Relaxed structures from a DFT study of F on O's site in amorphous In-Ga-Zn oxide (In:Ga:Zn = 5:1:6)

They can include metastable forms and reference structures, such as a clean host or a free molecule. Learned potentials proposed many of the starting structures, and made any amorphous part.

A periodic cell (FGa6In30O89Zn36, charge +1), relaxed in r2SCAN:
162
Lattice="12.7801 0 0 0 12.7801 0 0 0 12.7801" pbc="T T T"
Zn 1.514 3.01 -0.001
Zn 11.831 1.32 0.227
Zn 1.917 6.051 0.232
Zn 8.223 6.893 0.166
O 2.128 10.284 0.18
Zn 9.781 3.933 0.341
O 12.07 9.919 0.369
O 7.306 12.771 0.54
O 6.13 9.827 0.597
O 4.066 0.029 0.672
In 11.676 6.32 0.777
Zn 5.068 7.402 0.754
O 5.328 2.848 1.092
O 10.77 12.661 1.137
Zn 6.853 4.035 1.239
In 8.918 1.038 1.277
O 0.277 2.4 1.26
In 8.185 9.987 1.437
In 5.623 11.737 1.408
O 8.508 3.031 1.714
O 0.747 5.588 1.711
O 8.065 7.972 1.676
O 10.78 4.677 1.981
Zn 2.425 10.071 2.148
O 11.132 7.575 2.377
In 12.029 9.411 2.387
O 1.199 8.618 2.498
O 4.681 7.565 2.579
F 9.967 10.329 2.553
Zn 1.125 1.367 2.736
Ga 4.922 2.118 2.709
Zn 12.572 4.043 2.67
O 6.806 5.314 2.696
O 4.181 10.651 2.708
O 6.996 10.816 2.963
O 1.787 11.865 3.021
O 3.091 1.65 3.102
O 5.594 0.435 3.166
Zn 7.86 6.878 3.169
Zn 10.738 12.313 3.246
O 9.038 0.5 3.354
In 9.279 4.039 3.39
In 5.575 9.239 3.434
O 2.995 5.303 3.5
In 1.472 6.71 3.454
O 12.39 0.47 3.61
In 5.022 5.767 3.69
In 3.667 12.412 3.828
Zn 7.291 12.531 3.939
O 0.773 3.023 4.037
Ga 11.022 6.777 4.011
O 11.9 10.635 4.049
O 4.999 3.357 4.064
O 9.331 6.042 4.238
O 12.44 5.649 4.276
In 2.804 3.451 4.405
O 6.774 7.762 4.498
Ga 0.6 11.702 4.453
O 7.922 3.109 4.673
O 10.746 3.121 4.698
Zn 12.414 1.682 5.119
O 1.851 7.59 5.333
O 11.314 8.03 5.343
In 9.274 1.696 5.35
O 5.024 9.763 5.402
Zn 10.612 9.87 5.353
O 8.732 10.256 5.393
O 1.665 10.352 5.544
O 5.08 5.382 5.741
In 6.317 3.699 5.79
Zn 3.263 8.955 5.76
O 10.375 12.684 5.829
O 7.559 0.249 5.86
Zn 0.408 8.897 5.945
O 3.834 12.488 5.889
In 12.032 4.459 5.985
O 0.489 12.708 6.038
Zn 8.738 6.092 6.079
In 7.258 8.96 6.058
O 3.021 2.721 6.268
Ga 8.855 11.783 6.349
Zn 5.058 11.173 6.849
O 12.349 2.56 6.878
O 1.113 4.808 6.97
O 7.489 5.036 7.032
O 10.479 5.506 7.054
O 8.732 7.797 7.129
O 11.507 10.082 7.112
Zn 11.757 12.034 7.133
In 4.231 1.364 7.233
O 3.838 7.589 7.202
In 2.032 11.774 7.15
Zn 5.424 6.258 7.313
In 1.981 6.613 7.363
O 9.132 2.213 7.47
O 5.978 2.517 7.531
In 10.945 7.594 7.462
In 1.545 2.844 7.731
O 0.32 7.931 7.715
O 6.358 9.755 7.733
O 3.477 10.391 7.953
In 7.434 1.018 8.097
O 2.427 0.778 8.188
O 8.603 11.789 8.16
O 5.57 12.664 8.159
Zn 11.079 2.062 8.261
In 8.921 4.224 8.325
Zn 4.767 8.804 8.362
O 11.416 0.26 8.779
Zn 7.821 7.595 8.859
Zn 12.49 9.518 8.884
O 0.837 11.141 8.889
O 5.962 6.9 9.016
Zn 7.315 10.727 9.086
O 3.474 2.954 9.166
O 2.565 6.26 9.516
O 10.869 8.305 9.488
O 10.507 3.405 9.601
O 12.357 5.847 9.623
Zn 9.829 12.319 9.63
O 0.666 2.444 9.654
Zn 5.473 3.006 9.661
O 8.713 6.005 9.667
O 7.55 3.456 9.876
In 2.614 10.234 9.877
Zn 4.832 12.495 9.986
O 8.39 0.76 10.098
Zn 2.425 1.428 10.062
O 7.926 9.095 10.143
Zn 12.676 12.358 10.102
Zn 2.949 4.396 10.281
Zn 0.926 7.012 10.335
O 4.354 8.97 10.313
In 12.44 3.984 10.524
In 10.572 6.338 10.519
O 1.055 9.004 10.513
In 4.34 6.828 10.595
O 6.304 11.337 10.63
O 3.057 12.104 10.622
Zn 9.126 2.462 10.719
O 4.982 4.746 10.682
O 10.957 11.12 10.707
O 5.521 1.384 10.842
In 7.005 5.299 10.799
In 9.816 9.281 11.047
Zn 7.086 0.225 11.444
In 6.175 9.371 11.387
O 1.566 4.534 11.669
O 2.602 1.686 11.996
O 11.187 4.883 12.02
O 6.304 7.238 11.953
O 0.094 12.652 12.022
O 9.994 7.46 12.194
O 10.053 2.061 12.404
O 0.413 7.318 12.37
Ga 0.812 9.136 12.381
Zn 4.556 1.706 12.504
O 3.518 6.889 12.517
O 8.015 4.98 12.628
O 9.306 10.553 12.607
Ga 11.066 11.393 12.597
In 2.235 12.372 12.562

A periodic cell (FGa6In30O89Zn36, charge +1), relaxed in HSE06:
162
Lattice="12.7801 0 0 0 12.7801 0 0 0 12.7801" pbc="T T T"
Zn 8.243 6.89 0.15
Zn 11.858 1.259 0.196
Zn 1.943 6.065 0.228
O 2.102 10.307 0.181
Zn 9.814 3.924 0.363
O 12.054 9.934 0.4
O 7.3 0.019 0.534
O 4.1 0.005 0.639
O 6.126 9.8 0.579
Zn 5.087 7.438 0.749
In 11.719 6.304 0.785
O 5.354 2.828 1.117
O 10.742 12.638 1.107
O 0.29 2.378 1.244
In 8.911 1.044 1.277
Zn 6.881 4.014 1.284
In 5.64 11.718 1.398
In 8.149 9.897 1.483
O 8.545 3.029 1.748
O 0.773 5.595 1.718
O 8.092 7.903 1.701
O 10.817 4.665 1.989
Zn 2.416 10.087 2.134
O 11.167 7.553 2.376
In 12.052 9.386 2.4
O 1.209 8.614 2.531
F 9.97 10.312 2.508
Zn 12.614 4.021 2.647
O 4.702 7.566 2.588
Zn 1.126 1.348 2.732
Ga 4.931 2.096 2.724
O 6.741 5.316 2.696
O 4.185 10.658 2.678
O 6.982 10.797 2.958
O 3.103 1.626 3.101
O 1.796 11.855 3.062
O 5.596 0.413 3.167
Zn 7.808 6.841 3.208
Zn 10.744 12.317 3.232
O 9.047 0.499 3.341
In 9.346 4.01 3.409
O 2.963 5.282 3.535
In 1.449 6.697 3.475
In 5.532 9.248 3.475
O 12.394 0.456 3.614
In 4.97 5.742 3.654
In 3.678 12.39 3.827
Zn 7.306 12.526 3.926
O 0.789 3.001 4.028
Ga 11.011 6.761 4.008
O 11.896 10.633 4.03
O 4.995 3.326 4.085
O 9.33 6.012 4.232
O 12.425 5.637 4.292
In 2.809 3.409 4.399
O 6.802 7.85 4.505
Ga 0.593 11.698 4.47
O 7.948 3.123 4.675
O 10.759 3.101 4.733
Zn 12.419 1.681 5.123
O 1.792 7.582 5.338
O 11.277 8.022 5.338
Zn 10.622 9.877 5.344
In 9.267 1.702 5.373
O 4.909 9.79 5.374
O 8.753 10.288 5.401
O 1.624 10.361 5.583
O 5.16 5.412 5.687
In 6.342 3.712 5.784
Zn 3.191 8.967 5.751
O 10.381 12.71 5.848
O 7.577 0.26 5.851
O 3.812 12.512 5.88
In 12.039 4.461 6.005
Zn 0.371 8.9 5.952
O 0.489 12.713 6.046
Zn 8.77 6.053 6.092
In 7.336 8.964 6.074
O 3.03 2.754 6.281
Ga 8.869 11.809 6.36
Zn 5.027 11.177 6.821
O 12.37 2.572 6.887
O 1.099 4.823 7.001
O 7.533 4.993 7.04
O 10.505 5.509 7.068
O 8.739 7.771 7.138
O 11.502 10.085 7.103
Zn 11.764 12.04 7.146
In 4.233 1.373 7.21
O 3.761 7.609 7.195
In 2.027 11.796 7.166
Zn 5.325 6.315 7.257
In 1.935 6.627 7.379
O 9.133 2.2 7.489
O 5.978 2.515 7.509
In 10.935 7.591 7.458
In 1.561 2.868 7.736
O 0.288 7.928 7.718
O 6.343 9.78 7.659
O 3.467 10.412 7.966
In 7.429 1.023 8.098
O 5.577 12.679 8.135
O 2.445 0.8 8.187
O 8.598 11.792 8.161
Zn 11.109 2.063 8.273
Zn 4.76 8.815 8.339
In 8.916 4.198 8.352
O 11.417 0.253 8.803
O 5.899 6.99 8.928
Zn 7.788 7.547 8.857
Zn 12.492 9.515 8.869
O 0.829 11.141 8.887
Zn 7.275 10.73 9.043
O 3.466 2.999 9.159
O 2.571 6.288 9.534
O 10.848 8.308 9.469
O 0.676 2.502 9.647
Zn 5.463 3.018 9.64
O 10.518 3.411 9.607
Zn 9.822 12.325 9.628
O 12.352 5.878 9.656
O 8.694 5.988 9.695
O 7.562 3.447 9.895
In 2.613 10.234 9.873
Zn 4.838 12.502 9.962
O 8.385 0.762 10.092
Zn 2.432 1.473 10.058
O 7.895 9.096 10.093
Zn 12.67 12.339 10.13
Zn 2.946 4.43 10.288
O 4.356 8.98 10.311
Zn 0.937 7.027 10.37
In 12.448 4.018 10.526
In 10.56 6.343 10.519
O 1.046 9.027 10.518
O 5.02 4.782 10.64
In 4.371 6.845 10.579
O 6.304 11.334 10.613
O 3.072 12.091 10.597
Zn 9.149 2.442 10.723
O 5.527 1.392 10.816
O 10.899 11.129 10.777
In 7.031 5.249 10.86
In 9.764 9.266 10.994
Zn 7.075 0.222 11.43
In 6.18 9.379 11.369
O 1.561 4.537 11.686
O 6.338 7.239 11.924
O 2.668 1.713 11.981
O 11.196 4.907 12.025
O 0.219 12.74 11.979
O 9.982 7.48 12.156
O 10.06 2.059 12.421
O 0.431 7.347 12.396
Ga 0.787 9.174 12.376
Zn 4.601 1.701 12.506
O 3.564 6.868 12.504
In 2.28 12.386 12.521
O 9.202 10.453 12.611
O 8.036 4.961 12.661
Ga 10.895 11.29 12.663
Zn 1.541 2.986 12.772

A periodic cell (Ga6In30O90Zn36), relaxed in r2SCAN:
162
Lattice="12.7801 0 0 0 12.7801 0 0 0 12.7801" pbc="T T T"
Zn 1.568 2.994 0.014
Zn 8.312 6.959 0.129
O 2.232 10.289 0.134
Zn 11.869 1.341 0.17
Zn 9.811 3.996 0.306
Zn 2.011 5.992 0.277
O 12.164 9.95 0.381
O 7.325 0.125 0.492
O 4.175 12.775 0.613
In 11.768 6.283 0.731
O 6.374 9.861 0.728
Zn 5.235 6.939 0.959
O 5.379 2.849 1.055
O 10.77 12.73 1.072
In 8.931 1.129 1.236
Zn 6.849 4.099 1.156
O 0.35 2.32 1.264
In 5.765 11.768 1.402
O 8.482 3.123 1.705
O 0.803 5.523 1.709
O 8.306 7.939 1.728
In 8.486 9.974 1.704
O 10.881 4.595 1.957
Zn 2.549 10.02 2.104
O 6.347 5.675 2.205
O 11.268 7.504 2.328
O 1.265 8.602 2.334
In 12.064 9.409 2.408
O 4.48 7.689 2.634
Zn 1.148 1.225 2.735
Ga 5.009 2.159 2.695
Zn 12.664 3.981 2.669
O 4.241 10.717 2.684
O 10.221 10.403 2.897
O 7.082 10.854 3.029
O 1.85 11.948 3.027
O 3.188 1.666 3.073
Zn 7.785 6.768 3.082
Zn 10.67 12.312 3.143
O 5.677 0.475 3.155
O 9.038 0.622 3.322
In 5.623 9.268 3.332
In 9.447 3.893 3.387
In 1.46 6.737 3.413
O 12.351 0.294 3.645
O 2.958 5.301 3.55
In 4.924 5.943 3.794
In 3.751 12.444 3.829
Ga 10.958 6.689 3.925
O 0.824 2.883 3.994
O 5.082 3.434 4.027
Zn 7.342 12.566 3.979
O 9.252 5.908 4.118
O 12.419 5.612 4.276
In 2.844 3.414 4.365
O 6.712 7.66 4.424
O 12.402 10.149 4.351
Ga 0.689 11.653 4.476
O 10.826 3.031 4.744
O 7.98 3.126 4.676
Zn 10.496 9.86 4.96
Zn 12.438 1.618 5.122
O 10.979 7.963 5.223
O 1.873 7.627 5.27
In 9.293 1.658 5.389
O 5.145 9.751 5.371
O 8.643 10.223 5.422
O 1.95 10.402 5.603
Zn 3.349 8.96 5.719
In 6.353 3.72 5.781
O 5.082 5.396 5.787
Zn 0.462 9.008 5.803
O 10.375 12.619 5.817
O 7.616 0.24 5.899
O 3.963 12.503 5.886
In 12.057 4.496 6.044
Zn 8.773 6.096 6.02
In 7.164 8.914 6.011
O 0.523 12.649 6.063
O 3.09 2.723 6.241
Ga 8.882 11.707 6.397
O 12.431 2.573 6.87
Zn 5.124 11.16 6.866
O 1.168 4.844 6.976
O 7.527 5.035 7.004
O 10.486 5.555 7.041
O 8.63 7.777 7.1
O 11.346 10.023 7.06
Zn 11.757 11.934 7.097
In 4.303 1.365 7.219
O 3.846 7.644 7.205
In 2.113 11.78 7.199
In 1.964 6.689 7.345
In 10.842 7.834 7.327
Zn 5.415 6.267 7.362
O 9.194 2.209 7.483
O 6.029 2.533 7.529
O 0.304 8.009 7.558
In 1.627 2.878 7.721
O 6.368 9.717 7.763
In 7.487 1.023 8.107
O 3.59 10.467 8.085
O 2.498 0.801 8.178
O 8.605 11.764 8.203
O 5.64 12.67 8.172
Zn 11.176 2.045 8.262
In 8.99 4.252 8.283
Zn 4.77 8.815 8.443
O 11.459 0.221 8.742
Zn 12.533 9.484 8.839
Zn 7.824 7.629 8.87
O 0.864 11.102 8.877
O 5.977 6.898 9.049
O 3.493 2.997 9.146
Zn 7.303 10.696 9.126
O 10.884 8.339 9.445
O 2.656 6.304 9.542
O 0.7 2.434 9.629
Zn 5.521 3.026 9.633
O 10.583 3.422 9.565
O 12.473 5.865 9.615
O 8.768 6.031 9.633
Zn 9.866 12.319 9.616
O 7.621 3.478 9.846
In 2.649 10.229 9.956
Zn 4.855 12.468 9.971
O 8.451 0.784 10.097
Zn 2.466 1.45 10.059
Zn 12.704 12.324 10.091
O 7.947 9.091 10.202
Zn 3.018 4.432 10.289
In 10.653 6.374 10.426
Zn 1.026 6.999 10.399
O 4.406 8.963 10.42
In 12.508 3.994 10.505
O 1.082 8.997 10.537
O 3.065 12.138 10.606
Zn 9.188 2.497 10.684
O 5.062 4.729 10.682
In 4.424 6.83 10.688
O 10.967 11.14 10.731
O 6.313 11.319 10.683
O 5.548 1.394 10.783
In 7.083 5.318 10.774
In 9.853 9.296 11.065
Zn 7.11 0.245 11.396
In 6.236 9.364 11.541
O 1.613 4.511 11.67
O 2.67 1.696 11.995
O 11.241 4.907 11.97
O 6.398 7.212 11.998
O 0.152 12.665 12.001
O 10.091 7.458 12.142
O 10.092 2.135 12.39
O 0.547 7.292 12.392
Ga 0.884 9.124 12.432
Zn 4.632 1.691 12.48
O 8.098 5.017 12.6
O 3.683 6.676 12.625
Ga 11.11 11.39 12.618
In 2.302 12.389 12.565
O 9.405 10.499 12.714

A periodic cell (FGa6In30O89Zn36, charge -1), relaxed in r2SCAN:
162
Lattice="12.7801 0 0 0 12.7801 0 0 0 12.7801" pbc="T T T"
Zn 8.155 6.706 0.142
O 2.227 10.153 0.081
Zn 11.857 1.308 0.195
Zn 1.777 6.063 0.228
Zn 9.684 4.023 0.348
O 7.271 0.214 0.45
O 12.13 10.016 0.494
O 4.175 12.77 0.615
O 6.24 9.777 0.696
Zn 5.087 6.945 0.871
O 5.328 2.854 1.04
Zn 6.783 4.136 1.093
In 11.484 6.2 1.061
O 10.711 12.743 1.097
In 8.877 1.191 1.244
O 0.44 2.212 1.277
In 5.808 11.761 1.351
O 9.238 6 1.601
In 8.355 9.502 1.642
O 8.395 3.159 1.735
O 0.733 5.526 1.758
O 11.058 4.218 1.946
Zn 2.932 9.459 1.858
O 6.282 5.811 2.041
O 1.347 8.504 2.365
O 4.33 7.84 2.518
In 12.258 9.453 2.497
Zn 0.008 3.814 2.607
O 11.318 7.636 2.628
F 10.26 10.508 2.646
O 4.231 10.703 2.588
Ga 5.014 2.12 2.665
Zn 1.188 1.14 2.762
Zn 8.082 6.995 2.831
O 7.144 10.851 2.933
O 5.666 0.432 3.126
O 3.202 1.66 3.072
O 1.801 12.011 3.126
In 5.659 9.306 3.233
Zn 10.639 12.426 3.185
O 8.997 0.643 3.323
In 9.461 4.136 3.299
In 1.461 6.667 3.462
O 3.044 5.329 3.559
O 12.326 0.28 3.673
In 5.007 6.07 3.71
In 3.736 12.385 3.772
Zn 7.332 12.525 3.932
O 5.119 3.379 4.009
O 0.865 2.906 4.086
Ga 11.058 6.836 4.249
O 6.775 7.689 4.174
In 2.918 3.415 4.342
O 12.467 5.66 4.344
O 9.365 6.078 4.291
O 12.234 10.181 4.416
Ga 0.662 11.61 4.54
O 10.835 3.035 4.683
O 8.06 3.318 4.662
Zn 12.44 1.576 5.121
In 9.268 1.749 5.319
O 1.874 7.603 5.332
O 5.128 9.711 5.28
O 8.763 10.21 5.45
In 6.356 3.738 5.723
O 5.184 5.487 5.687
O 11.303 7.869 5.748
Zn 3.343 8.934 5.678
Zn 10.596 9.691 5.671
O 1.886 10.355 5.653
O 7.591 0.277 5.834
O 10.37 12.706 5.825
In 12.111 4.322 5.897
In 7.146 8.915 5.891
O 3.941 12.459 5.85
Zn 0.447 8.978 5.98
Zn 8.753 6.088 6.098
O 0.576 12.687 6.074
O 3.094 2.782 6.256
Ga 8.861 11.786 6.345
Zn 5.088 11.15 6.824
O 12.442 2.494 6.89
O 10.51 5.313 7.042
O 8.434 7.747 7.01
In 4.283 1.337 7.141
O 1.079 4.87 7.056
O 7.475 5.018 7.059
Zn 11.775 12.14 7.126
O 3.972 7.603 7.177
O 11.684 10.219 7.18
Zn 5.61 6.24 7.33
In 2.126 6.619 7.331
In 2.076 11.747 7.258
O 9.192 2.199 7.449
O 5.984 2.523 7.438
In 1.624 2.893 7.74
O 6.33 9.77 7.659
In 11.415 7.065 7.769
O 0.539 7.974 7.816
In 7.462 1.08 8.104
O 3.564 10.457 8.11
O 5.638 12.673 8.146
O 2.51 0.796 8.182
O 8.61 11.796 8.166
Zn 11.172 2.074 8.304
In 8.975 4.196 8.285
Zn 4.773 8.843 8.406
O 11.458 0.26 8.839
Zn 7.865 7.632 8.815
Zn 12.465 9.569 8.888
Zn 7.239 10.754 9.037
O 0.894 11.143 9
O 3.426 3.023 9.136
O 6.012 6.8 9.112
O 2.55 6.282 9.545
O 10.866 8.322 9.462
O 0.661 2.511 9.641
Zn 5.413 3.008 9.605
O 10.515 3.381 9.626
O 12.236 5.918 9.572
O 8.789 6.011 9.573
Zn 9.838 12.353 9.63
O 7.52 3.414 9.721
Zn 4.819 12.456 9.928
In 2.616 10.191 10.015
O 8.414 0.799 10.085
Zn 2.429 1.431 10.055
O 7.864 9.122 10.088
Zn 12.694 12.342 10.19
Zn 2.91 4.405 10.329
Zn 0.893 7.033 10.319
O 4.383 8.918 10.367
In 12.379 4.021 10.543
In 6.965 5.309 10.569
O 0.997 8.981 10.567
O 3.081 12.094 10.643
O 5.503 1.383 10.739
Zn 9.07 2.528 10.75
O 4.927 4.716 10.695
In 10.506 6.431 10.673
In 4.327 6.805 10.667
O 6.286 11.308 10.655
O 10.887 11.178 10.842
In 9.72 9.363 10.993
Zn 7.064 0.247 11.358
In 6.208 9.335 11.485
O 1.469 4.516 11.67
O 2.699 1.701 11.953
O 11.149 4.968 12.048
O 6.349 7.205 12.014
O 0.257 12.742 12.03
O 9.764 7.624 12.162
O 7.907 4.777 12.325
O 10.063 2.142 12.405
O 0.245 7.289 12.426
Ga 0.756 9.088 12.44
Zn 4.627 1.687 12.46
O 3.484 6.759 12.579
In 2.315 12.337 12.6
Zn 1.555 2.948 12.746
O 9.211 10.449 12.753
Ga 10.875 11.301 12.761

A periodic cell (FGa6In30O89Zn36, charge -1), relaxed in HSE06:
162
Lattice="12.7801 0 0 0 12.7801 0 0 0 12.7801" pbc="T T T"
Ga 10.82 11.258 0.01
Zn 8.152 6.73 0.112
O 2.202 10.161 0.126
Zn 11.86 1.278 0.201
Zn 1.779 6.069 0.25
O 7.262 0.239 0.45
Zn 9.654 4.07 0.38
O 12.116 10.011 0.512
O 4.171 12.761 0.59
O 6.214 9.815 0.655
Zn 5.094 6.963 0.872
O 5.322 2.855 1.04
Zn 6.773 4.147 1.096
In 11.491 6.174 1.105
O 10.684 12.736 1.07
In 8.867 1.215 1.234
O 0.44 2.204 1.272
In 5.802 11.771 1.34
O 9.272 6 1.545
In 8.303 9.482 1.61
O 8.389 3.175 1.75
O 0.739 5.531 1.788
Zn 2.914 9.469 1.887
O 11.061 4.212 1.995
O 6.281 5.819 2.054
O 1.344 8.493 2.422
O 4.343 7.855 2.519
In 12.253 9.423 2.503
Zn 0.026 3.801 2.606
F 10.267 10.506 2.619
O 4.227 10.715 2.593
Ga 5.023 2.118 2.663
O 11.328 7.611 2.655
Zn 1.183 1.144 2.777
Zn 8.082 6.966 2.808
O 7.132 10.85 2.907
O 5.659 0.427 3.103
O 3.212 1.667 3.057
In 5.653 9.327 3.234
O 1.801 12.029 3.154
Zn 10.63 12.431 3.165
O 9.002 0.665 3.301
In 9.476 4.084 3.334
In 1.459 6.657 3.502
O 3.063 5.347 3.604
O 12.316 0.273 3.679
In 5.019 6.112 3.715
In 3.734 12.398 3.754
Zn 7.341 12.539 3.897
O 5.131 3.337 4.032
O 0.896 2.891 4.074
O 6.771 7.718 4.156
In 2.943 3.412 4.325
O 9.364 6.039 4.282
Ga 11.05 6.812 4.271
O 12.472 5.657 4.387
O 12.233 10.174 4.402
Ga 0.649 11.611 4.545
O 10.841 3.017 4.737
O 8.067 3.281 4.666
Zn 12.448 1.584 5.122
O 5.114 9.704 5.27
In 9.264 1.733 5.364
O 1.862 7.612 5.356
O 8.75 10.195 5.477
In 6.376 3.719 5.728
O 5.276 5.499 5.654
Zn 3.326 8.95 5.693
Zn 10.591 9.691 5.659
O 1.869 10.369 5.664
O 7.566 0.254 5.804
O 11.265 7.854 5.764
O 3.935 12.463 5.824
O 10.341 12.685 5.821
In 12.114 4.321 5.928
In 7.128 8.915 5.874
Zn 0.433 8.994 5.982
Zn 8.751 6.059 6.102
O 0.56 12.684 6.078
O 3.131 2.802 6.24
Ga 8.825 11.785 6.345
Zn 5.077 11.15 6.803
O 12.524 2.513 6.891
O 8.338 7.703 6.991
In 4.287 1.319 7.096
O 1.091 4.906 7.07
O 7.507 4.961 7.071
O 10.531 5.31 7.059
Zn 11.748 12.147 7.114
O 3.981 7.573 7.173
O 11.689 10.219 7.158
Zn 5.652 6.227 7.322
In 2.129 6.645 7.346
In 2.062 11.763 7.253
O 9.1 2.182 7.442
O 5.94 2.531 7.457
O 6.315 9.773 7.634
In 1.69 2.963 7.721
In 11.425 7.056 7.777
O 0.533 7.969 7.824
In 7.44 1.094 8.126
O 3.542 10.438 8.067
O 5.635 12.679 8.124
O 2.53 0.809 8.166
O 8.598 11.804 8.165
In 9.013 4.136 8.28
Zn 4.775 8.833 8.383
Zn 11.56 2.101 8.53
Zn 7.87 7.61 8.822
O 11.486 0.23 8.857
Zn 12.457 9.56 8.859
Zn 7.222 10.756 9.009
O 0.901 11.121 8.981
O 3.359 3.07 9.147
O 6.024 6.773 9.117
O 10.846 8.326 9.432
O 0.586 2.565 9.599
Zn 5.383 3.008 9.578
O 10.559 3.378 9.641
O 8.807 5.984 9.562
O 12.235 5.952 9.608
O 2.563 6.317 9.572
Zn 9.835 12.384 9.606
O 7.548 3.4 9.723
Zn 4.814 12.46 9.911
Zn 2.405 1.454 10.025
In 2.619 10.17 9.966
O 8.408 0.796 10.099
O 7.847 9.13 10.064
Zn 12.671 12.234 10.224
Zn 0.906 7.064 10.341
O 4.381 8.915 10.342
Zn 2.917 4.457 10.362
In 6.981 5.273 10.534
In 12.389 4.09 10.6
O 0.998 9.01 10.581
O 6.279 11.312 10.633
O 3.084 12.048 10.619
O 5.488 1.387 10.714
Zn 9.101 2.513 10.745
O 4.942 4.711 10.668
In 10.49 6.446 10.674
In 4.367 6.81 10.68
O 10.862 11.179 10.862
In 9.693 9.38 10.954
Zn 7.05 0.239 11.354
In 6.196 9.353 11.462
O 1.461 4.495 11.699
O 2.706 1.687 11.911
O 6.314 7.241 11.998
O 0.298 12.752 12.018
O 11.143 5.01 12.073
O 9.725 7.66 12.101
O 7.87 4.805 12.318
O 10.06 2.175 12.431
O 0.271 7.305 12.447
Ga 0.748 9.107 12.446
Zn 4.632 1.684 12.451
O 3.502 6.707 12.572
In 2.335 12.315 12.56
O 9.169 10.429 12.735
Zn 1.586 2.908 12.756

A periodic cell (Ga6In30O90Zn36), relaxed in r2SCAN:
162
Lattice="12.7801 0 0 0 12.7801 0 0 0 12.7801" pbc="T T T"
O 9.134 10.343 0.045
Zn 11.851 1.311 0.141
O 2.151 10.296 0.076
Ga 10.766 11.244 0.063
Zn 1.785 6.097 0.238
Zn 9.665 4.127 0.355
O 7.29 0.274 0.498
O 12.088 10.006 0.46
O 4.175 0.072 0.615
Zn 5.078 6.88 0.837
O 6.344 9.821 0.843
Zn 6.77 4.097 0.944
In 11.459 6.259 1.035
O 5.198 2.962 1.054
O 10.707 12.763 1.065
In 8.932 1.238 1.254
O 0.424 2.234 1.298
O 9.223 6.134 1.363
In 5.799 11.881 1.404
O 8.374 3.208 1.685
O 0.696 5.58 1.752
O 10.997 4.301 2.003
O 6.348 5.716 2.019
In 8.432 9.957 1.994
Zn 2.493 10.059 2.036
O 1.247 8.627 2.338
O 4.401 7.584 2.549
In 12.066 9.464 2.5
Zn 12.761 3.854 2.561
O 11.224 7.605 2.647
O 4.206 10.76 2.57
Zn 1.126 1.045 2.687
Ga 4.875 2.213 2.669
Zn 8.009 6.641 2.754
O 10.262 10.505 2.772
In 5.583 9.234 2.931
O 7.037 11.119 3.027
O 1.832 11.871 3.049
O 3.064 1.646 3.123
O 5.588 0.589 3.165
Zn 10.61 12.347 3.228
O 9.053 0.736 3.334
In 9.444 3.936 3.362
In 1.394 6.774 3.445
O 7.564 8.433 3.352
In 4.858 5.743 3.539
O 2.848 5.285 3.609
O 12.37 0.212 3.658
In 3.747 12.403 3.821
Zn 7.299 0.015 3.972
O 4.979 3.497 4.007
O 0.696 3.02 4.174
O 9.26 5.914 4.22
Ga 10.917 6.805 4.254
In 2.74 3.387 4.388
O 12.442 5.808 4.419
O 12.388 10.039 4.485
Ga 0.705 11.55 4.533
O 7.959 3.112 4.617
O 10.812 2.981 4.729
O 5.225 9.456 5.014
Zn 12.412 1.505 5.135
O 1.941 7.636 5.316
In 9.287 1.709 5.428
O 5.704 5.763 5.394
Zn 3.477 8.853 5.577
In 7.177 9.08 5.617
Zn 10.709 9.718 5.606
O 8.863 10.233 5.553
O 2.08 10.409 5.607
In 6.383 3.79 5.724
In 12.204 4.28 5.806
O 10.791 7.775 5.812
O 10.409 12.662 5.83
O 7.594 0.287 5.896
O 4.057 12.482 5.867
Zn 0.633 9.072 6.017
O 0.623 12.648 6.047
Zn 8.793 6.089 6.095
O 3.147 2.84 6.278
Ga 8.866 11.812 6.42
O 12.508 2.478 6.875
O 7.75 7.554 6.851
Zn 5.145 11.281 6.918
O 1.137 4.9 7.016
O 10.586 5.266 6.995
O 7.613 4.889 7.062
Zn 5.924 6.48 7.143
O 4.09 7.585 7.141
O 11.848 10.18 7.123
Zn 11.81 12.107 7.125
In 4.302 1.373 7.166
In 2.227 6.623 7.325
In 2.106 11.74 7.282
O 9.268 2.124 7.509
O 5.95 2.603 7.46
O 6.341 9.905 7.522
In 1.657 2.951 7.745
In 11.527 7.011 7.695
O 0.608 7.966 7.738
O 3.619 10.495 8.136
O 2.515 0.813 8.156
In 7.488 1.215 8.234
In 9.15 4.134 8.234
O 8.62 11.825 8.232
O 5.679 12.777 8.235
Zn 4.837 8.893 8.353
Zn 11.472 2.067 8.469
O 11.513 0.195 8.846
Zn 7.881 7.673 8.786
Zn 12.524 9.523 8.871
Zn 7.198 10.796 9.025
O 0.94 11.108 9.018
O 6.072 6.765 9.113
O 3.364 3.046 9.166
O 8.858 6.035 9.45
O 10.891 8.337 9.361
O 2.613 6.306 9.534
O 0.589 2.515 9.598
Zn 5.351 3.007 9.568
O 7.627 3.314 9.626
O 12.315 5.94 9.554
Zn 9.863 12.39 9.645
O 10.598 3.379 9.658
Zn 2.363 1.439 10.032
O 7.854 9.161 10.039
In 2.681 10.194 10.043
Zn 4.849 12.511 9.992
O 8.467 0.808 10.181
Zn 12.7 12.254 10.221
In 7.028 5.207 10.35
Zn 2.957 4.457 10.38
Zn 0.97 7.034 10.353
O 4.475 8.95 10.352
In 12.415 4.068 10.588
In 10.555 6.469 10.59
In 4.434 6.821 10.615
O 1.063 8.977 10.579
O 3.099 12.133 10.62
O 4.986 4.688 10.664
O 6.309 11.334 10.717
O 5.547 1.441 10.766
Zn 9.137 2.551 10.778
In 9.722 9.398 10.932
O 10.84 11.2 10.914
Zn 7.095 0.278 11.406
In 6.269 9.394 11.575
O 1.475 4.525 11.683
O 2.707 1.768 11.918
O 0.308 0.081 11.976
O 11.149 5.032 12.035
O 9.748 7.66 12.024
O 6.335 7.302 12.069
O 7.87 4.749 12.183
Zn 4.624 1.767 12.439
O 10.111 2.226 12.444
O 0.265 7.315 12.421
O 3.523 6.637 12.502
Ga 0.746 9.126 12.451
In 2.326 12.431 12.548
Zn 8.132 6.719 12.69
Zn 1.553 2.962 12.771
